Relaxed structures: R-3m RbLaO2(0001) on P63/mmc WSe2(0001)

6 cells of RbLaO2(0001) on 8 of WSe2(0001), with [1-100] along [11-20]; the film is strained by +2.4% and +2.4% in the plane and −1.7% along its normal. The learned potential PET-MAD placed the film on the substrate, for up to three pairs of terminations. DFT then relaxed up to 6 Å on each side of the interface, with the rest of the substrate held and the rest of the film rigid, and the same atoms of each slab alone.

The interface (18 La, 36 O, 18 Rb, 64 Se and 32 W atoms), relaxed in r2SCAN+rVV10:
168
Lattice="6.5986 0 0 0 11.4292 0 0 0 60.48" pbc="T T F"
Se 1.656 0.946 7.769
Se 4.955 0.946 7.769
Se 0.006 3.803 7.769
Se 3.306 3.803 7.769
Se 1.656 6.66 7.769
Se 4.955 6.66 7.769
Se 0.006 9.518 7.769
Se 3.306 9.518 7.769
W 0.004 1.898 9.432
W 3.303 1.898 9.432
W 1.653 4.755 9.432
W 4.953 4.755 9.432
W 0.004 7.613 9.432
W 3.303 7.613 9.432
W 1.653 10.47 9.432
W 4.953 10.47 9.432
Se 1.653 0.945 11.093
Se 4.953 0.945 11.093
Se 0.004 3.803 11.093
Se 3.303 3.803 11.093
Se 1.653 6.66 11.093
Se 4.953 6.66 11.093
Se 0.004 9.517 11.093
Se 3.303 9.517 11.093
Se 0 1.905 14.409
Se 3.299 1.905 14.409
Se 1.65 4.762 14.409
Se 4.949 4.762 14.409
Se 0 7.619 14.409
Se 3.299 7.619 14.409
Se 1.65 10.477 14.409
Se 4.949 10.477 14.409
W 1.65 0.952 16.075
W 4.949 0.952 16.075
W 0 3.81 16.075
W 3.299 3.81 16.075
W 1.65 6.667 16.075
W 4.949 6.667 16.075
W 0 9.524 16.075
W 3.299 9.524 16.075
Se 0 1.905 17.741
Se 3.299 1.905 17.741
Se 1.65 4.762 17.741
Se 4.949 4.762 17.741
Se 0 7.619 17.741
Se 3.299 7.619 17.741
Se 1.65 10.477 17.741
Se 4.949 10.477 17.741
Se 1.65 0.952 20.95
Se 4.949 0.952 20.95
Se 0 3.81 20.95
Se 3.299 3.81 20.95
Se 1.65 6.667 20.95
Se 4.949 6.667 20.95
Se 0 9.524 20.95
Se 3.299 9.524 20.95
W 0 1.905 22.617
W 3.299 1.905 22.617
W 1.65 4.762 22.617
W 4.949 4.762 22.617
W 0 7.619 22.617
W 3.299 7.619 22.617
W 1.65 10.477 22.617
W 4.949 10.477 22.617
Se 1.65 0.952 24.283
Se 4.949 0.952 24.283
Se 0 3.81 24.283
Se 3.299 3.81 24.283
Se 1.65 6.667 24.283
Se 4.949 6.667 24.283
Se 0 9.524 24.283
Se 3.299 9.524 24.283
Se 0.006 1.903 27.546
Se 3.305 1.9 27.54
Se 1.654 4.757 27.529
Se 4.951 4.759 27.534
Se 0.011 7.623 27.529
Se 3.305 7.626 27.524
Se 1.656 10.484 27.536
Se 4.952 10.481 27.541
W 1.66 0.951 29.215
W 4.951 0.956 29.215
W 0.009 3.815 29.205
W 3.296 3.806 29.205
W 1.666 6.662 29.195
W 4.95 6.675 29.191
W 0.012 9.529 29.202
W 3.298 9.522 29.205
Se 0.015 7.613 30.845
Se 0.008 1.913 30.875
Se 3.305 1.909 30.886
Se 1.655 4.767 30.875
Se 4.945 4.774 30.852
Se 3.306 7.618 30.871
Se 1.655 10.474 30.882
Se 4.952 10.466 30.867
Rb 5.779 0.366 34.149
Rb 5.887 4.16 34.162
Rb 5.701 8.005 34.171
O 0.337 2.259 35.892
O 0.325 6.088 35.888
O 0.313 9.888 35.89
O 3.855 0.358 36.084
O 3.869 4.174 36.074
O 3.839 7.986 36.105
La 1.585 0.363 36.975
La 1.596 4.173 36.99
La 1.577 7.983 36.973
La 4.86 2.269 37.193
La 4.857 6.074 37.199
La 4.852 9.892 37.214
O 2.594 2.274 38.209
O 2.588 6.065 38.214
O 2.584 9.894 38.218
O 6.024 0.367 38.309
O 6.031 4.171 38.302
O 6.024 7.98 38.31
Rb 3.767 0.363 40.28
Rb 0.468 2.268 40.28
Rb 3.767 4.172 40.28
Rb 0.468 6.077 40.28
Rb 3.767 7.982 40.28
Rb 0.468 9.887 40.28
O 1.568 0.363 42.317
O 4.867 2.268 42.317
O 1.568 4.172 42.317
O 4.867 6.077 42.317
O 1.568 7.982 42.317
O 4.867 9.887 42.317
La 5.967 0.363 43.471
La 2.668 2.268 43.471
La 5.967 4.173 43.471
La 2.668 6.077 43.471
La 5.967 7.982 43.471
La 2.668 9.887 43.471
O 3.767 0.362 44.624
O 0.468 2.267 44.624
O 3.767 4.172 44.624
O 0.468 6.077 44.624
O 3.767 7.981 44.624
O 0.468 9.886 44.624
Rb 1.567 0.363 46.662
Rb 4.867 2.268 46.662
Rb 1.567 4.172 46.662
Rb 4.867 6.077 46.662
Rb 1.567 7.982 46.662
Rb 4.867 9.887 46.662
O 5.913 0.357 48.626
O 5.913 4.167 48.626
O 5.913 7.976 48.626
O 2.74 2.26 48.7
O 2.74 6.07 48.7
O 2.74 9.88 48.7
La 0.481 2.263 49.738
La 0.481 6.073 49.738
La 0.481 9.883 49.738
La 3.752 0.357 49.941
La 3.752 4.167 49.941
La 3.752 7.977 49.941
O 1.497 0.356 50.857
O 1.497 4.165 50.857
O 1.497 7.975 50.857
O 4.997 2.264 51.049
O 4.997 6.073 51.049
O 4.997 9.883 51.049
Rb 6.162 0.361 52.788
Rb 6.162 4.171 52.788
Rb 6.162 7.98 52.788

The strained slab of R-3m RbLaO2(0001) alone (18 La, 36 O and 18 Rb atoms), relaxed in r2SCAN+rVV10:
72
Lattice="6.5986 0 0 0 11.4292 0 0 0 32" pbc="T T F"
Rb 5.768 0.359 6.729
Rb 5.769 4.169 6.729
Rb 5.768 7.979 6.729
O 0.306 2.264 8.38
O 0.306 6.074 8.38
O 0.306 9.883 8.38
O 3.845 0.359 8.597
O 3.845 4.169 8.597
O 3.845 7.979 8.597
La 1.579 0.36 9.512
La 1.579 4.169 9.512
La 1.579 7.979 9.512
La 4.848 2.264 9.737
La 4.847 6.074 9.737
La 4.847 9.884 9.737
O 2.577 2.264 10.734
O 2.577 6.073 10.734
O 2.577 9.883 10.734
O 6.026 0.359 10.822
O 6.026 4.169 10.821
O 6.026 7.978 10.822
Rb 3.763 0.358 12.812
Rb 0.464 2.263 12.812
Rb 3.763 4.168 12.812
Rb 0.464 6.072 12.812
Rb 3.763 7.977 12.812
Rb 0.464 9.882 12.812
O 1.564 0.358 14.848
O 4.863 2.263 14.848
O 1.564 4.168 14.848
O 4.863 6.072 14.848
O 1.564 7.977 14.848
O 4.863 9.882 14.848
La 5.963 0.358 16.002
La 2.664 2.263 16.002
La 5.963 4.168 16.002
La 2.664 6.073 16.002
La 5.963 7.977 16.002
La 2.664 9.882 16.002
O 3.763 0.357 17.156
O 0.464 2.262 17.156
O 3.763 4.167 17.156
O 0.464 6.072 17.156
O 3.763 7.977 17.156
O 0.464 9.882 17.156
Rb 1.563 0.358 19.194
Rb 4.863 2.263 19.194
Rb 1.563 4.168 19.194
Rb 4.863 6.072 19.194
Rb 1.563 7.977 19.194
Rb 4.863 9.882 19.194
O 5.909 0.352 21.158
O 2.736 2.256 21.231
O 5.909 4.162 21.158
O 2.736 6.065 21.231
O 5.909 7.971 21.158
O 2.736 9.875 21.231
La 0.477 2.259 22.27
La 0.477 6.068 22.27
La 0.477 9.878 22.27
La 3.748 0.353 22.472
La 3.748 4.162 22.472
La 3.748 7.972 22.472
O 1.493 0.351 23.389
O 1.493 4.16 23.389
O 1.493 7.97 23.389
O 4.994 2.259 23.58
O 4.994 6.069 23.58
O 4.994 9.878 23.58
Rb 6.158 0.356 25.32
Rb 6.158 4.166 25.32
Rb 6.158 7.976 25.32
